Relaxed structures: amorphous Al67W33 oxide

A learned potential made each cell by melting and quenching, and DFT then relaxed it at 0 K.

A cell of the glass, with its volume free (Al22O66W11), relaxed in r2SCAN+rVV10:
99
Lattice="10.9347 0 0 0 10.9347 0 0 0 10.9347" pbc="T T T"
O 6.135 8.44 0.059
O 4.665 3.606 0.2
O 4.389 10.809 0.238
W 0.211 5.854 0.344
Al 4.541 9.085 0.252
O 1.693 10.676 0.424
W 6.78 6.795 0.498
Al 8.114 1.2 0.748
Al 8.408 3.81 0.682
O 6.957 4.811 0.726
O 6.322 1.471 0.786
O 9.776 4.822 0.97
O 9.766 0.436 1.073
O 1.537 4.867 1.057
O 5.075 6.302 1.066
O 10.861 7.242 1.412
O 3.576 1.782 1.51
Al 3.076 10.889 1.516
Al 5.222 4.572 1.58
O 3.754 9.09 1.846
O 7.743 7.279 1.918
O 8.2 2.612 1.961
O 3.668 4.374 2.808
Al 1.92 4.967 2.833
O 1.216 8.934 2.847
O 7.543 10.111 2.792
O 2.226 0.56 2.961
Al 2.783 2.302 3.07
O 2.274 6.728 3.076
O 6.077 4.345 3.173
Al 8.005 8.497 3.164
Al 3.45 8.041 3.263
O 1.367 3.339 3.519
Al 7.588 3.347 3.468
W 0.371 7.448 3.523
O 0.255 5.56 3.557
O 9.608 8.009 3.599
O 10.611 10.663 3.903
O 4.717 6.972 4.021
Al 1.545 10.281 3.988
Al 7.131 0.174 4.113
O 6.717 1.925 4.123
O 9.011 3.952 4.195
Al 4.699 5.133 4.183
Al 10.715 3.838 4.495
O 3.101 9.358 4.473
O 3.682 2.031 4.632
O 7.18 8.043 4.684
O 5.57 10.811 4.918
Al 5.326 1.657 5.156
O 0.726 7.935 5.248
O 8.41 0.189 5.309
O 1.408 0.279 5.522
W 10.202 0.391 5.489
O 10.526 2.166 5.475
O 3.372 4.894 5.516
O 5.878 5.396 5.558
W 5.99 7.205 5.732
Al 4.251 9.901 5.677
Al 2.618 1.39 5.983
O 0.371 4.74 6.002
O 4.754 8.383 6.323
O 3.76 0.287 6.752
O 5.577 2.164 6.802
O 10.459 10.017 6.769
Al 0.54 8.6 6.889
O 2.493 2.774 6.987
W 3.067 4.475 7.255
O 9.233 6.101 7.267
O 6.75 7.063 7.345
W 10.757 5.221 7.66
O 3.384 6.485 7.774
O 0.679 7.059 7.756
O 1.988 9.103 7.81
O 8.564 1.088 7.942
Al 4.821 0.972 8.059
Al 6.119 3.28 8.094
O 10.134 3.57 8.097
O 5.869 10.464 8.15
O 4.561 4.176 8.164
O 8.33 9.144 8.183
O 7.388 4.343 8.299
Al 7.788 5.995 8.267
O 1.648 4.767 8.367
W 7.616 10.617 8.668
W 2.452 7.623 8.799
Al 9.51 2.209 8.952
O 6.036 1.922 9.235
O 3.702 1.511 9.355
O 10.854 1.15 9.455
O 10.443 5.671 9.592
O 3.733 8.432 9.776
O 7.762 6.615 9.921
O 10.521 9.3 10.075
O 1.617 6.913 10.229
O 8.661 2.522 10.445
O 7.859 10.769 10.429
W 0.012 10.822 10.757
W 4.77 1.818 10.857

A cell of the glass, with its volume free (Al22O66W11), relaxed in r2SCAN+rVV10:
99
Lattice="11.0814 0 0 0 11.0814 0 0 0 11.0814" pbc="T T T"
O 10.359 1.949 0.002
W 1.494 9.354 0.05
O 4.28 6.999 0.382
O 6.558 0.407 0.563
O 0.088 8.236 0.556
O 3.963 3.649 0.765
O 0.844 10.91 0.851
O 8.737 4.275 1.044
O 6.261 5.312 1.014
O 0.049 5.089 1.087
O 1.583 3.013 1.191
Al 0.515 1.477 1.36
Al 7.915 7.91 1.379
Al 10.779 6.809 1.497
O 5.009 9.805 1.555
W 4.622 8.014 1.726
O 2.575 8.714 1.674
W 5.428 3.95 1.76
O 8.092 9.529 2.036
O 9.081 6.791 2.065
O 6.335 7.569 2.103
W 7.226 11.077 2.304
O 10.718 2.503 2.541
Al 0.527 4.036 2.507
O 8.578 1.081 2.636
O 6.048 2.416 2.649
Al 8.689 5.119 2.591
O 0.656 6.946 2.935
O 1.62 0.845 2.956
O 4.367 4.693 3.135
O 7.14 4.632 3.209
Al 2.075 7.937 3.248
O 3.815 7.312 3.263
O 10.106 4.866 3.689
O 1.599 4.607 3.8
O 6.317 10.964 3.753
Al 9.807 1.77 3.862
Al 6.949 3.12 4.066
O 1.291 9.27 4.051
O 10.449 0.149 4.218
W 1.177 10.995 4.376
Al 0.411 6.013 4.495
O 8.55 2.736 4.645
W 3.643 5.657 4.606
O 2.682 2.415 4.879
O 2.189 6.858 4.877
O 10.984 2.605 5.143
O 5.188 6.13 5.337
O 2.966 10.96 5.258
O 5.954 3.666 5.4
Al 1.507 3.684 5.484
Al 9.759 3.988 5.491
O 10.677 7.295 5.587
O 8.364 5.187 5.812
O 3.103 4.631 5.922
O 0.237 4.933 5.959
O 0.81 0.495 6.257
W 2.973 1.392 6.35
W 6.703 5.033 6.416
Al 11.042 2.014 6.943
O 4.543 1.752 6.951
O 1.632 2.71 7.103
O 0.867 9.176 7.075
O 9.633 3.107 7.16
W 0.282 7.521 7.231
O 6.539 6.529 7.379
O 6.965 3.918 7.819
O 1.723 6.648 7.881
O 2.593 0.258 8.008
Al 0.91 10.749 7.959
O 10.768 0.947 8.368
Al 8.465 3.215 8.423
O 7.532 8.547 8.363
O 10.117 7.724 8.505
O 4.518 7.33 8.569
Al 2.98 6.791 9.181
W 6.257 7.517 9.156
O 8.135 1.694 9.314
Al 3.514 0.641 9.414
Al 8.914 8.717 9.507
O 5.248 0.669 9.643
O 0.868 9.986 9.551
O 8.924 4.257 9.74
Al 9.71 0.84 9.802
O 2.895 2.254 9.766
O 6.672 5.905 9.82
O 2.978 5.171 9.895
O 0.637 3.871 9.984
O 9.243 10.302 9.996
O 2.291 7.979 10.202
Al 6.633 1.578 10.277
O 5.754 8.894 10.292
W 2.295 3.673 10.624
O 3.305 10.506 10.674
Al 7.479 4.629 10.841
O 8.164 7.761 10.758
Al 5.116 10.402 10.949
O 6.459 3.139 11.027
Al 10.14 3.827 11.026

A cell of the glass, with its volume free (Al22O66W11), relaxed in r2SCAN+rVV10:
99
Lattice="10.8654 0 0 0 10.8654 0 0 0 10.8654" pbc="T T T"
W 10.284 4.265 0.082
W 7.217 8.41 0.222
O 3.065 9.288 0.307
O 0.901 5.125 0.59
O 5.664 10.026 0.743
O 8.809 4.757 0.914
O 3.129 6.626 0.919
Al 2.719 4.91 0.985
Al 2.785 10.862 1.012
W 6.316 4.798 1.122
O 8.408 9.389 1.132
Al 10.631 1.498 1.173
O 1.202 0.598 1.326
O 6.812 3.078 1.309
O 6.126 7.3 1.277
O 4.639 4.667 1.534
O 9.079 1.15 1.962
O 0.081 3.084 2.002
O 10.478 7.632 2.226
Al 5.411 10.317 2.454
Al 8.568 10.41 2.535
Al 7.491 2.01 2.584
O 2.388 4.219 2.574
O 3.721 10.834 2.575
O 6.96 0.278 2.82
O 6.934 5.527 2.761
Al 6.279 7.293 3.089
W 1.259 3.132 3.447
O 7.956 7.856 3.375
O 5.574 8.922 3.46
O 5.91 2.281 3.719
O 8.308 3.174 3.74
O 9.69 9.823 3.749
W 9.738 7.655 3.764
O 2.397 1.834 3.868
Al 7.957 4.883 4.02
Al 2.84 0.014 4.15
O 9.41 5.863 4.116
O 10.747 1.916 4.331
O 5.155 6.688 4.356
O 1.19 10.384 4.631
O 0.858 4.374 4.691
O 0.738 7.426 4.746
O 3.154 9.094 4.671
Al 10.469 0.199 4.893
Al 4.684 8.348 4.907
Al 9.285 2.525 5.061
O 4.111 0.698 5.293
W 5.236 2.082 5.329
O 8.799 0.854 5.435
O 6.878 5.031 5.421
Al 1.363 5.905 5.425
Al 1.608 8.856 5.467
O 4.504 3.681 5.593
Al 4.899 5.493 5.666
O 9.328 8.214 5.747
O 3.07 5.931 5.773
O 9.298 3.771 6.275
O 6.543 1.607 6.472
O 5.186 8.478 6.489
O 0.109 0.497 6.704
Al 7.912 4.724 6.799
Al 7.876 0.487 6.912
O 1.012 5.553 7.112
O 1.379 8.865 7.148
O 9.056 6.059 7.19
O 7.66 9.618 7.179
W 8.565 7.928 7.33
O 4.767 5.637 7.457
Al 10.462 4.638 7.559
Al 2.9 5.474 7.582
O 0.209 2.987 7.93
O 2.945 3.703 7.97
O 6.901 7.237 8.032
O 8.909 1.219 8.15
Al 5.654 8.745 8.101
O 7.087 4.315 8.178
W 10.726 1.237 8.291
O 5.066 10.458 8.362
O 9.776 8.358 8.512
Al 6.105 5.656 8.566
Al 0.573 9.035 8.642
O 1.926 1.33 8.887
O 4.888 2.021 8.89
O 2.796 6.142 9.192
W 3.208 2.517 9.267
O 10.057 4.871 9.301
O 0.077 10.591 9.34
O 4.621 7.948 9.399
O 6.782 9.354 9.573
O 1.293 8.065 9.858
W 5.482 0.262 9.999
O 6.939 1.146 10.133
O 6.094 5.339 10.304
W 3.014 7.643 10.287
O 8.207 7.19 10.421
O 10.366 2.414 10.513
O 2.938 3.568 10.714
O 3.877 0.984 10.838

A cell of the glass, with its volume free (Al22O66W11), relaxed in r2SCAN+rVV10:
99
Lattice="10.8497 0 0 0 10.8497 0 0 0 10.8497" pbc="T T T"
O 10.024 9.359 0.012
O 5.189 9.114 0.108
Al 0.311 10.591 0.145
W 1.12 4.354 0.19
Al 4.079 2.813 0.444
O 5.096 4.314 0.428
O 10.15 4.375 0.426
Al 3.111 6.813 0.628
O 2.351 3.24 0.98
W 4.989 10.655 1.019
O 8.765 7.144 1.126
O 2.227 8.195 1.219
O 8.035 1.703 1.692
O 3.4 10.522 1.771
O 0.905 10.618 1.798
O 3.686 5.925 2.041
O 1.175 5.355 2.076
O 4.613 2.233 2.185
Al 5.329 4.864 2.199
O 6.108 0.123 2.395
O 6.365 6.368 2.513
Al 6.407 1.935 2.594
O 6.751 3.753 2.576
W 8.111 6.69 2.703
W 1.853 9.315 2.65
O 8.935 5.206 3.173
W 2.418 5.152 3.341
O 0.432 8.34 3.291
O 3.681 8.578 3.351
Al 3.646 2.577 3.645
O 1.988 3.28 3.629
O 4.199 4.297 3.616
O 9.825 2.688 3.75
Al 8.231 3.568 3.654
O 8.531 7.955 3.894
O 7.134 1.995 4.217
O 1.995 10.121 4.294
O 2.647 6.592 4.499
Al 10.066 8.573 4.615
Al 9.994 1.155 4.67
Al 0.448 3.36 4.713
O 0.939 5.115 4.677
O 3.638 1.418 4.861
O 9.762 10.282 4.92
O 0.781 1.582 5.139
W 3.865 8.219 5.143
O 5.141 7.096 5.318
Al 2.224 0.616 5.383
O 7.932 4.011 5.357
Al 1.312 6.566 5.811
O 10.631 7.514 5.881
O 4.568 9.713 5.911
O 8.938 1.482 6.076
W 6.897 2.43 6.086
O 5.231 3.031 6.205
O 10.485 3.693 6.256
O 2.431 7.988 6.386
O 6.713 0.637 6.635
Al 8.892 4.326 6.9
O 8.341 9.115 6.899
O 2.278 10.679 6.967
O 2.332 3.409 7.15
W 9.037 10.711 7.052
O 8.647 6.151 7.242
Al 5.236 10.687 7.182
O 0.888 5.783 7.38
O 10.706 10.547 7.531
O 7.535 3.222 7.557
Al 0.608 4.056 7.728
Al 10.324 6.848 7.709
O 4.366 1.229 7.789
W 3.925 2.996 7.911
W 1.749 9.488 8.225
O 4.964 4.402 8.395
O 5.816 6.943 8.449
O 0.46 8.247 8.353
O 9.77 4.116 8.463
Al 7.537 6.777 8.505
O 5.755 9.668 8.512
O 8.398 0.32 8.773
O 3.258 8.718 8.82
Al 4.893 8.19 9.325
O 1.104 3.63 9.429
Al 7.268 9.875 9.351
O 9.804 6.484 9.501
O 7.932 8.271 9.477
O 3.432 2.819 9.596
O 1.501 10.511 9.701
Al 5.523 5.44 9.757
O 7.366 5.473 9.782
Al 9.003 4.725 9.901
O 8.045 2.956 10.165
O 4.45 6.766 10.396
Al 9.363 7.873 10.464
O 1.887 5.899 10.551
O 7.147 0.002 10.815
O 4.836 1.219 10.769
O 10.223 1.246 10.826
W 8.429 1.391 10.831

A cell of the glass, with its volume free (Al22O66W11), relaxed in r2SCAN+rVV10:
99
Lattice="10.6486 0 0 0 10.6486 0 0 0 10.6486" pbc="T T T"
O 2.123 1.706 0.053
Al 5.263 3.828 0.137
O 5.09 8.691 0.275
O 7.904 6.594 0.465
W 6.12 7.253 0.604
O 4.754 2.304 0.939
O 2.318 8.309 0.856
Al 0.403 10.491 1.147
O 2.675 3.692 1.21
W 9.651 3.091 1.318
O 7.259 9.039 1.339
Al 5.778 10.073 1.315
O 10.1 1.356 1.365
W 3.165 1.646 1.542
O 6.051 4.441 1.639
O 4.09 10.602 1.635
O 10.169 9.2 2.001
O 1.837 0.135 2.073
O 0.267 4.044 2.224
O 5.526 6.851 2.208
Al 2.912 9.258 2.164
O 8.387 3.403 2.612
Al 8.447 9.397 2.558
O 2.823 5.93 2.773
Al 1.307 5.225 3.111
O 6.131 10.553 3.094
O 2.927 2.224 3.255
W 6.703 4.345 3.324
O 8.629 0.312 3.423
O 0.081 6.464 3.424
O 1.883 8.432 3.4
O 4.303 8.614 3.359
O 6.235 2.585 3.577
O 7.785 5.769 3.591
Al 4.118 6.689 3.589
O 8.711 8.171 3.748
W 0.157 8.333 3.737
Al 7.186 1.178 4.007
O 5.194 5.314 4.267
O 0.169 9.965 4.482
Al 1.975 2.596 4.649
O 1.404 4.305 4.648
W 5.167 9.787 4.648
Al 9.796 0.672 4.858
Al 8.722 6.718 4.852
O 0.544 1.715 5.139
O 8.49 1.965 5.229
O 3.775 10.622 5.172
O 7.049 4.116 5.433
O 3.365 6.908 5.412
O 6.492 0.406 5.498
O 9.361 5.209 5.604
O 10.367 7.749 5.551
O 5.585 8.434 5.722
Al 0.369 4.835 5.998
Al 5.633 4.951 5.979
Al 8.662 3.582 6.098
O 2.657 2.416 6.239
O 7.934 7.682 6.278
O 9.107 10.459 6.383
Al 9.322 8.717 6.643
Al 7.793 1.03 6.72
O 10.433 3.41 6.863
O 2.278 9.031 6.908
Al 1.008 2.122 6.972
O 1.239 5.98 6.978
W 2.571 7.196 6.995
O 4.537 4.175 7.072
O 6.018 6.089 7.278
Al 6.448 7.792 7.31
O 8.021 2.695 7.579
O 0.969 0.511 7.702
Al 3.599 2.854 7.685
O 4.674 1.478 8.046
O 7.107 0.259 8.144
O 5.279 9.033 8.076
O 3.716 6.54 8.165
O 9.639 8.12 8.283
O 1.933 2.979 8.441
Al 4.994 5.223 8.56
O 8.813 5.283 8.739
W 1.735 9.848 8.687
W 5.459 0.032 8.794
O 1.64 7.94 8.858
Al 7.939 3.701 9.021
O 7.211 7.718 9.063
O 3.324 10.325 9.241
O 6.282 4.05 9.335
O 3.903 3.892 9.529
W 8.894 6.927 9.481
O 0.599 10.055 10.104
W 1.966 3.796 10.189
O 1.905 5.583 10.153
O 5.21 6.028 10.266
O 0.166 3.559 10.424
O 5.971 0.397 10.473
Al 1.474 7.263 10.489
O 8.398 3.176 10.632
O 10.357 7.019 10.566

A cell of the glass, with its volume free (Al24O69W11), relaxed in r2SCAN+rVV10:
104
Lattice="11.0212 0 0 0 11.0212 0 0 0 11.0212" pbc="T T T"
O 7.822 0.134 0.05
W 6.384 10.141 0.113
O 2.633 1.856 0.198
O 10.135 1.912 0.26
O 8.002 3.867 0.372
W 9.972 0.224 0.511
O 1.311 7.434 0.528
O 9.58 8.6 0.553
O 3.547 4.54 0.703
O 0.701 10.845 0.95
O 10.205 5.755 0.998
Al 2.342 5.928 0.975
O 6.431 8.563 1.042
Al 4.887 5.576 1.081
Al 10.688 7.45 1.231
O 7.752 6.53 1.379
Al 1.987 0.857 1.474
O 5.583 10.912 1.528
O 3.826 6.67 2.008
O 5.9 4.669 2.221
O 9.331 0.096 2.25
O 3.132 10.977 2.375
O 4.818 1.999 2.523
O 1.593 5.181 2.529
O 1.522 2.182 2.569
O 7.706 2.356 2.844
W 7.649 7.297 3.009
O 10.936 7.481 3.008
W 6.085 3.089 3.059
O 10.189 3.628 3.075
W 0.94 3.702 3.279
O 8.377 8.898 3.258
W 4.711 10.986 3.318
O 5.971 7.12 3.499
Al 4.157 7.539 3.584
O 2.446 8.218 3.568
O 4.693 9.255 3.596
Al 9.082 2.55 3.928
Al 9.378 10.414 3.855
O 8.528 6.171 4.094
O 6.411 0.107 4.192
O 0.016 9.805 4.255
W 0.875 8.179 4.384
O 9.851 1.126 4.614
O 3.971 0.763 4.803
O 5.788 3.218 4.786
O 1.247 3.565 5.002
O 8.424 3.556 5.184
O 1.564 6.615 5.397
O 4.295 7.183 5.418
O 8.619 10.064 5.523
Al 8.209 6.061 5.847
Al 7.023 10.763 5.803
O 10.559 7.82 5.9
Al 10.746 1.021 6.148
O 7.274 7.547 6.148
O 2.02 9.06 6.067
O 6.717 5.137 6.226
O 1.526 1.073 6.306
Al 3.278 1.303 6.269
O 7.338 1.358 6.409
Al 5.647 6.567 6.522
Al 2.9 7.542 6.547
W 7.173 3.161 6.554
Al 9.77 9.231 6.578
O 3.128 3.006 6.701
Al 0.293 6.279 6.669
O 9.593 5.628 6.812
O 10.591 2.529 6.991
Al 1.328 3.089 6.983
O 10.877 10.505 7.035
O 6.221 9.866 7.165
Al 1.68 10.354 7.239
O 0.731 4.702 7.335
O 3.457 0.004 7.474
O 5.612 3.074 7.468
O 4.215 5.738 7.528
Al 4.179 3.998 7.672
Al 10.024 4.082 7.703
O 1.537 7.087 7.827
Al 7.219 8.415 7.795
O 8.274 3.529 7.881
O 3.856 8.295 8.009
O 8.94 8.701 7.992
Al 4.652 9.887 8.083
O 6.071 7.177 8.222
O 1.628 2.783 8.84
O 1.677 9.552 9.011
Al 4.547 6.789 9.053
O 3.966 3.851 9.38
O 10.115 4.265 9.466
O 10.758 7.629 9.54
W 1.51 7.843 9.526
O 7.403 8.78 9.835
Al 9.326 8.823 9.788
O 5.169 10.254 9.758
O 9.942 10.49 9.849
O 8.245 6.33 9.901
O 3.026 6.809 10.033
W 2.466 3.412 10.304
O 5.51 6.388 10.641
O 1.344 4.711 10.849
W 9.133 4.998 10.76
Al 7.045 7.279 10.857
